Relaxed point defects in Sr2HfO4 (P42/ncm)

Each is one defect in a periodic cell, named by the atoms that it adds and removes. Nearby atoms may have rearranged, and its site needn't be the most stable one. Unless it was free, the lattice is the bulk crystal's, which may come from another functional.

Ga in place of one Hf atom (GaHf15O64Sr32, charge +1), loosely relaxed in r2SCAN:
112
Lattice="11.6418 0 0 0 11.6418 0 0 0 12.5753" pbc="T T T"
Hf 2.919 0 0.005
O 4.363 1.463 0.016
Hf 5.824 2.918 0.006
Hf 2.916 5.834 0.02
O 4.368 7.282 0.004
O 10.178 7.281 0.01
Hf 5.814 8.734 0.007
Hf 11.64 8.715 0.003
O 4.366 4.37 0.339
O 10.196 4.368 0.266
O 4.366 10.191 0.328
O 10.217 10.214 0.258
Sr 2.818 2.826 1.835
Sr 8.674 8.658 1.847
Sr 0.067 0.095 1.86
Sr 5.914 0.077 1.857
Sr 8.68 2.825 1.863
Sr 0.062 5.893 1.864
Sr 5.909 5.909 1.853
Sr 2.783 8.709 1.924
O 8.517 0.234 2.026
O 2.635 0.256 2.039
O 6.102 2.649 2.049
O 0.241 2.663 2.024
O 8.505 6.041 2.055
O 2.648 6.11 2.067
O 0.214 8.511 2.052
O 6.068 8.507 2.062
O 3.09 3.068 4.233
O 5.563 5.535 4.21
O 11.399 5.54 4.231
O 8.922 9.012 4.219
O 5.537 11.388 4.222
O 9.045 3.009 4.272
O 11.464 11.534 4.263
Sr 2.891 0.057 4.426
Sr 11.597 2.937 4.412
Sr 5.73 2.976 4.419
Sr 2.971 5.671 4.425
Sr 8.822 5.713 4.431
Sr 5.868 8.835 4.437
Sr 11.62 8.913 4.435
O 2.643 9.234 4.37
Sr 8.855 11.603 4.417
O 7.296 1.424 5.991
O 1.409 7.322 6.039
O 7.281 7.287 5.969
Ga 11.538 0.113 6.144
O 1.374 1.457 6.108
O 4.342 7.315 6.111
Hf 5.82 0.005 6.238
O 7.274 4.358 6.231
Hf 5.825 5.818 6.242
Hf 11.636 5.839 6.249
O 4.364 1.468 6.269
Hf 2.871 2.888 6.296
Hf 8.747 2.893 6.321
O 1.458 4.382 6.252
O 10.182 7.285 6.279
Hf 2.932 8.709 6.338
Hf 8.776 8.781 6.267
O 7.257 10.186 6.286
O 4.335 4.377 6.545
O 10.199 10.266 6.492
O 10.24 1.448 6.571
O 10.156 4.389 6.576
O 4.362 10.17 6.562
O 1.363 10.363 6.684
O 0.76 11.006 7.957
Sr 8.579 0.069 8.118
Sr 5.872 2.866 8.15
Sr 0.094 3.043 8.104
Sr 8.635 5.911 8.129
Sr 5.931 8.665 8.145
Sr 3.103 0.133 8.17
Sr 2.835 5.851 8.165
Sr 0.027 8.58 8.151
O 5.961 0.234 8.324
O 8.387 2.71 8.348
O 0.232 5.908 8.332
O 6.001 6.087 8.293
O 2.693 8.421 8.335
O 8.512 8.527 8.322
O 2.684 2.707 8.356
O 11.401 3.12 10.493
O 5.556 3.174 10.535
O 3.159 5.587 10.543
O 8.961 5.61 10.514
O 5.584 8.976 10.526
O 11.391 8.958 10.522
O 3.179 11.396 10.536
O 9.045 11.414 10.485
Sr 2.991 3.009 10.739
Sr 8.803 2.998 10.706
Sr 11.553 5.736 10.731
Sr 5.733 5.759 10.711
Sr 2.994 8.798 10.713
Sr 8.811 8.802 10.718
Sr 5.742 11.564 10.735
Sr 11.585 11.489 10.763
O 1.44 1.432 12.239
O 7.28 1.453 12.245
O 1.45 7.275 12.277
O 7.273 7.278 12.294
O 7.288 10.188 12.543
Hf 8.735 0.007 12.553
O 10.201 1.446 12.558
Hf 0.001 2.908 12.552
O 1.466 4.359 12.569
O 7.279 4.366 12.567
Hf 8.726 5.819 12.572
O 1.45 10.186 12.55

Ga in place of one Hf atom (GaHf15O64Sr32, atomic moments summing to 0.9 μB), loosely relaxed in r2SCAN:
112
Lattice="11.6418 0 0 0 11.6418 0 0 0 12.5753" pbc="T T T"
Hf 0.003 8.726 0
O 7.285 10.176 0
Hf 8.732 11.637 0.002
O 4.37 4.362 0.301
O 10.193 4.363 0.3
O 4.37 10.184 0.299
O 10.193 10.185 0.312
Sr 0.089 0.075 1.846
Sr 5.898 0.074 1.872
Sr 2.83 2.822 1.853
Sr 8.66 2.824 1.856
Sr 0.083 5.891 1.87
Sr 5.898 5.891 1.867
Sr 8.656 8.647 1.854
Sr 2.835 8.653 1.857
O 2.652 0.247 2.036
O 0.252 2.641 2.039
O 6.062 2.656 2.047
O 2.666 6.056 2.047
O 8.487 6.059 2.047
O 6.067 8.48 2.048
O 8.505 0.245 2.055
O 0.254 8.496 2.051
O 8.998 3.135 4.231
O 5.543 5.529 4.242
O 11.421 5.52 4.24
O 3.137 8.99 4.234
O 9.036 9.023 4.205
O 5.521 11.413 4.241
O 3.093 3.08 4.271
O 11.51 11.495 4.287
Sr 11.586 2.915 4.447
Sr 5.738 2.956 4.436
Sr 2.968 5.73 4.437
Sr 8.836 5.699 4.421
Sr 5.703 8.827 4.424
Sr 2.917 11.574 4.443
Sr 11.619 8.88 4.453
Sr 8.891 11.606 4.456
O 7.286 7.271 5.938
O 7.286 1.443 5.961
O 1.456 7.273 5.963
O 1.435 1.422 6.092
O 10.177 7.261 6.233
Hf 8.736 8.727 6.227
O 7.266 10.163 6.228
O 10.219 1.423 6.275
O 4.382 1.466 6.337
Hf 2.911 2.902 6.339
Hf 8.763 2.875 6.28
O 7.285 4.347 6.284
O 1.471 4.367 6.33
Hf 0.003 5.815 6.284
Hf 5.823 5.815 6.283
O 4.362 7.28 6.279
Hf 2.885 8.754 6.284
O 1.43 10.205 6.286
Ga 0.002 11.635 6.28
Hf 5.823 11.635 6.283
O 10.214 10.205 6.473
O 4.361 4.357 6.629
O 10.193 4.355 6.601
O 4.361 10.186 6.606
Sr 2.756 0.023 8.109
Sr 8.728 0.054 8.117
Sr 0.027 2.753 8.108
Sr 5.942 2.802 8.142
Sr 2.812 5.935 8.142
Sr 8.681 5.9 8.127
Sr 0.063 8.717 8.118
Sr 5.907 8.67 8.127
O 0.135 0.133 8.275
O 6.126 0.216 8.326
O 8.512 2.638 8.332
O 0.227 6.111 8.327
O 6.108 6.096 8.323
O 2.65 8.497 8.334
O 8.554 8.546 8.296
O 2.61 2.606 8.361
O 11.391 3.131 10.512
O 5.581 3.15 10.517
O 3.159 5.571 10.518
O 8.981 5.575 10.517
O 5.584 8.973 10.518
O 11.394 8.988 10.524
O 3.14 11.385 10.509
O 8.995 11.388 10.526
Sr 2.992 2.983 10.711
Sr 8.813 2.98 10.709
Sr 5.747 5.739 10.698
Sr 11.563 5.737 10.695
Sr 2.988 8.806 10.709
Sr 8.818 8.811 10.713
Sr 5.746 11.556 10.694
Sr 11.559 11.552 10.72
O 1.453 1.445 12.253
O 7.275 1.446 12.266
O 1.454 7.268 12.266
O 7.276 7.269 12.263
O 4.361 1.454 12.561
O 10.188 1.451 12.57
Hf 0.002 2.906 12.564
Hf 5.823 2.905 12.57
O 1.462 4.354 12.564
O 7.28 4.358 12.57
Hf 2.913 5.814 12.569
Hf 8.733 5.816 12.57
O 4.366 7.272 12.569
O 10.185 7.277 12.573
Hf 5.823 8.726 12.572
O 1.458 10.18 12.569
Hf 2.914 11.634 12.563

Ga in place of one Hf atom (GaHf31O128Sr64, charge -1), relaxed in r2SCAN:
224
Lattice="-11.6418 -11.6418 0 11.6418 -11.6418 0 0 -11.6418 12.5753" pbc="T T T"
Hf -2.91 -17.463 0.002
O -1.457 -16.008 0.004
O 4.367 -16.007 -0.001
Hf -5.822 -14.552 0.002
Hf -0.001 -14.553 0.009
O -4.366 -13.099 0.005
O 1.456 -13.1 0.014
O 7.277 -13.096 0.002
Hf -2.911 -11.643 0.009
Hf 2.908 -11.642 0
Hf 8.734 -11.641 0
O -1.459 -10.186 0.014
Hf -0.001 -8.734 0
Hf 5.821 -8.733 0.002
O -4.366 -7.275 0
O 7.275 -7.276 0
Hf 2.909 -5.82 0.002
O -1.454 -4.365 0.001
O 4.366 -4.367 0
Hf 0.001 -2.908 0
O -1.456 -18.918 0.31
O 4.367 -18.917 0.305
O -7.277 -13.098 0.31
O -1.457 -13.098 0.329
O 4.367 -13.095 0.31
O 10.188 -13.095 0.303
O -1.453 -7.275 0.31
O 4.365 -7.277 0.319
Sr 0.081 -23.203 1.871
Sr -2.978 -20.457 1.864
Sr 2.83 -20.454 1.86
Sr -5.743 -17.385 1.865
Sr 0.082 -17.406 1.874
Sr 5.897 -17.387 1.864
Sr -8.815 -14.62 1.864
Sr -2.994 -14.636 1.868
Sr 2.836 -14.636 1.864
Sr 8.659 -14.625 1.855
Sr -5.764 -11.561 1.874
Sr 0.083 -11.559 1.863
Sr 5.919 -11.565 1.872
Sr -2.994 -8.806 1.864
Sr 2.83 -8.812 1.865
Sr 0.077 -5.724 1.872
O 0.25 -20.626 2.037
O 6.067 -14.802 2.046
O -8.983 -11.391 2.037
O 2.661 -11.391 2.05
O 0.25 -8.981 2.05
O 6.076 -8.983 2.05
O -3.16 -5.575 2.045
O 2.659 -5.565 2.05
O -3.159 -17.221 2.053
O 2.67 -17.228 2.051
O -5.58 -14.801 2.053
O 0.254 -14.814 2.055
O -3.173 -11.388 2.055
O 8.516 -11.395 2.053
O -5.586 -8.972 2.051
O 0.247 -3.126 2.053
O -2.651 -20.141 4.235
O -6.077 -17.719 4.238
O -0.235 -17.727 4.244
O 5.56 -17.723 4.237
O -8.501 -14.291 4.236
O -2.656 -14.297 4.234
O 3.158 -14.302 4.237
O 8.982 -14.302 4.205
O -6.086 -11.877 4.244
O -0.247 -11.888 4.238
O 5.542 -11.882 4.236
O -2.66 -8.483 4.237
O 3.158 -8.483 4.242
O -0.239 -6.099 4.236
O -0.135 -23.42 4.271
O 3.116 -20.168 4.252
Sr -5.888 -20.302 4.434
Sr 5.716 -20.309 4.441
Sr -2.819 -17.573 4.434
Sr 2.975 -17.568 4.441
Sr -8.66 -17.53 4.434
Sr 8.82 -17.531 4.428
Sr -5.931 -14.46 4.434
Sr -0.076 -14.481 4.432
Sr 5.752 -14.464 4.429
Sr -2.839 -11.718 4.431
Sr 2.994 -11.718 4.43
Sr -0.076 -8.647 4.431
Sr -0.056 -25.994 4.466
Sr -2.71 -23.341 4.466
Sr 2.865 -23.334 4.454
Sr -0.051 -20.418 4.455
O -4.357 -21.833 5.966
O -10.191 -16 5.967
O -4.367 -16.01 5.966
O 1.456 -16.01 5.975
O 7.279 -16.005 5.971
O -4.368 -10.186 5.975
O 1.457 -10.185 5.98
O 1.443 -21.841 6.086
Hf 0 -29.086 6.286
Hf -2.885 -26.169 6.254
Hf 2.878 -26.162 6.288
O 1.432 -24.716 6.288
Hf -5.802 -23.283 6.286
Ga 0 -23.283 6.287
Hf 5.802 -23.284 6.289
O -1.432 -21.851 6.286
O -7.267 -21.823 6.299
O 4.373 -21.816 6.31
Hf -8.727 -20.369 6.295
Hf -2.878 -20.405 6.287
Hf 2.885 -20.398 6.32
Hf 8.728 -20.37 6.287
O -10.182 -18.91 6.299
O -4.357 -18.927 6.288
O 1.466 -18.912 6.309
O 7.275 -18.917 6.287
Hf -5.821 -17.463 6.287
Hf 0 -17.481 6.289
Hf 5.821 -17.463 6.287
O -7.285 -15.999 6.287
O -1.46 -16.015 6.275
O 4.367 -16.008 6.287
O 10.175 -16.014 6.266
Hf -2.915 -14.556 6.28
Hf 2.913 -14.555 6.287
O -4.374 -13.102 6.276
O 1.455 -13.098 6.287
O 7.269 -13.109 6.265
Hf 0 -11.642 6.287
O -1.456 -10.186 6.287
O -1.443 -24.726 6.488
O 4.357 -24.734 6.609
O -7.274 -18.916 6.609
O -1.451 -18.925 6.608
O 4.363 -18.92 6.603
O 10.185 -18.915 6.6
O -1.457 -13.098 6.595
O 4.368 -13.097 6.6
Sr 0.051 -26.148 8.12
Sr -2.865 -23.233 8.12
Sr 2.709 -23.226 8.109
Sr 0.056 -20.573 8.109
Sr -5.71 -20.465 8.141
Sr 5.89 -20.461 8.146
Sr -8.823 -17.353 8.141
Sr -2.982 -17.395 8.141
Sr 2.822 -17.394 8.147
Sr 8.667 -17.357 8.134
Sr -5.753 -14.623 8.141
Sr 0.076 -14.636 8.144
Sr 5.926 -14.616 8.134
Sr -2.994 -11.566 8.145
Sr 2.839 -11.566 8.143
Sr 0.076 -8.803 8.143
O 0.235 -28.84 8.331
O -3.116 -26.399 8.322
O 2.651 -26.425 8.34
O 0.135 -23.147 8.304
O -5.555 -23.048 8.331
O 6.1 -23.044 8.339
O -8.986 -20.628 8.341
O -3.141 -20.634 8.339
O 8.484 -20.623 8.338
O -5.565 -17.207 8.336
O 0.239 -17.184 8.339
O 6.081 -17.202 8.337
O -3.158 -14.8 8.333
O 2.661 -14.8 8.338
O 0.247 -11.395 8.337
O 2.66 -20.623 8.37
O -0.254 -31.753 10.52
O -2.67 -29.339 10.524
O 3.159 -29.345 10.522
O -6.056 -25.953 10.524
O -0.25 -25.941 10.538
O 5.566 -25.942 10.525
O -8.469 -23.537 10.52
O -2.658 -23.534 10.538
O 3.126 -23.53 10.522
O 8.981 -23.534 10.525
O -0.247 -20.157 10.522
O -6.062 -20.125 10.522
O 5.575 -20.123 10.529
O -2.659 -17.718 10.525
O 3.16 -17.708 10.529
O -0.25 -14.303 10.525
Sr -0.082 -29.161 10.701
Sr -2.83 -26.113 10.715
Sr 2.978 -26.11 10.711
Sr -5.877 -23.365 10.701
Sr -0.081 -23.364 10.704
Sr 5.723 -23.36 10.703
Sr -8.648 -20.289 10.707
Sr -2.827 -20.305 10.711
Sr 2.983 -20.3 10.72
Sr 8.806 -20.289 10.711
Sr -0.077 -17.56 10.703
Sr -5.899 -17.54 10.71
Sr 5.745 -17.538 10.711
Sr -2.83 -14.471 10.71
Sr 2.994 -14.478 10.71
Sr -0.083 -11.724 10.711
O -10.185 -21.827 12.246
O -4.366 -27.65 12.27
O 1.456 -27.649 12.265
O -4.365 -21.827 12.265
O 1.454 -21.83 12.272
O 7.275 -21.831 12.265
O -4.365 -16.006 12.256
O 1.453 -16.008 12.265
Hf 0.001 -32.014 12.566
O 1.457 -30.559 12.57
Hf 2.91 -29.103 12.573
Hf 5.82 -26.192 12.573
Hf -8.73 -23.283 12.566
O -7.276 -21.826 12.57
O 4.365 -21.829 12.573
O 10.186 -21.825 12.561
Hf -5.82 -20.373 12.573
O 1.454 -18.918 12.573
Hf -2.909 -17.463 12.572
O 1.459 -13.097 12.561
